Relaxed point defects in LaGaTe2 (P21/m)

Each is one defect in a periodic cell, named by the atoms that it adds and removes. Nearby atoms may have rearranged, and its site needn't be the most stable one. Unless it was free, the lattice is the bulk crystal's, which may come from another functional.

One Te vacancy (Ga16La16Te31), relaxed in r2SCAN:
63
Lattice="-9.5618 0 -8.3426 22.2149 -9.0847 8.3527 -22.2149 -9.0847 -8.3527" pbc="T T T"
La -25.486 -7.934 -14.268
Te -19.037 -10.21 -11.878
Te -19.044 -5.675 -11.859
La -22.155 -10.227 -10.793
Ga -19.936 -7.94 -9.924
Te -17.391 -12.436 -8.949
Te -17.406 -7.962 -8.944
Te -8.029 -14.765 -7.762
Te -14.345 -10.212 -7.776
Te -14.362 -5.653 -7.768
Te -8.03 -1.127 -7.764
Te -8.027 -10.271 -7.746
Te -8.028 -5.664 -7.737
Ga -18.099 -10.204 -6.944
Ga -11.85 -14.773 -6.785
Ga -11.806 -10.243 -6.805
Ga -11.838 -5.666 -6.767
Ga -5.553 -14.742 -6.648
Ga -5.575 -5.712 -6.614
La -9.574 -12.525 -5.871
La -3.309 -12.445 -5.934
La -9.594 -7.952 -5.931
La -3.268 -7.953 -5.882
La -9.599 -3.404 -5.91
La -3.256 -3.408 -5.926
Te -6.392 -17.002 -4.807
Te -12.705 -12.524 -4.826
Te -6.378 -12.499 -4.821
Te -12.719 -7.943 -4.84
Te -6.39 -7.912 -4.839
Te -6.368 -3.438 -4.849
Te -3.154 -14.738 -3.536
Te -3.135 -10.224 -3.509
Te 3.213 -10.213 -3.505
Te -3.138 -5.659 -3.5
Te 3.221 -5.719 -3.456
Te -3.144 -1.139 -3.541
La -6.26 -14.673 -2.474
La -6.262 -10.198 -2.474
La 0.044 -14.754 -2.446
La 0.082 -10.212 -2.406
La -6.278 -5.675 -2.435
La 0.117 -5.723 -2.399
Ga -4.014 -12.459 -1.616
Ga -4.014 -3.422 -1.614
Ga 2.299 -3.421 -1.57
Ga 2.27 -12.5 -1.547
Ga -4.051 -7.929 -1.534
Ga 8.563 -7.943 -1.524
Ga 2.662 -8.153 -1.286
Te -1.537 -17.031 -0.604
Te -1.517 -12.498 -0.572
Te 4.801 -12.409 -0.59
Te -1.517 -7.95 -0.586
Te -1.506 -3.411 -0.595
Te 7.835 -10.178 0.556
Te 7.822 -5.718 0.565
Ga 4.215 -9.703 0.813
Ga 10.377 -10.213 1.549
La 12.609 -7.949 2.449
Te 9.489 -12.468 3.508
Te 9.496 -7.954 3.532
La 15.968 -10.268 5.855
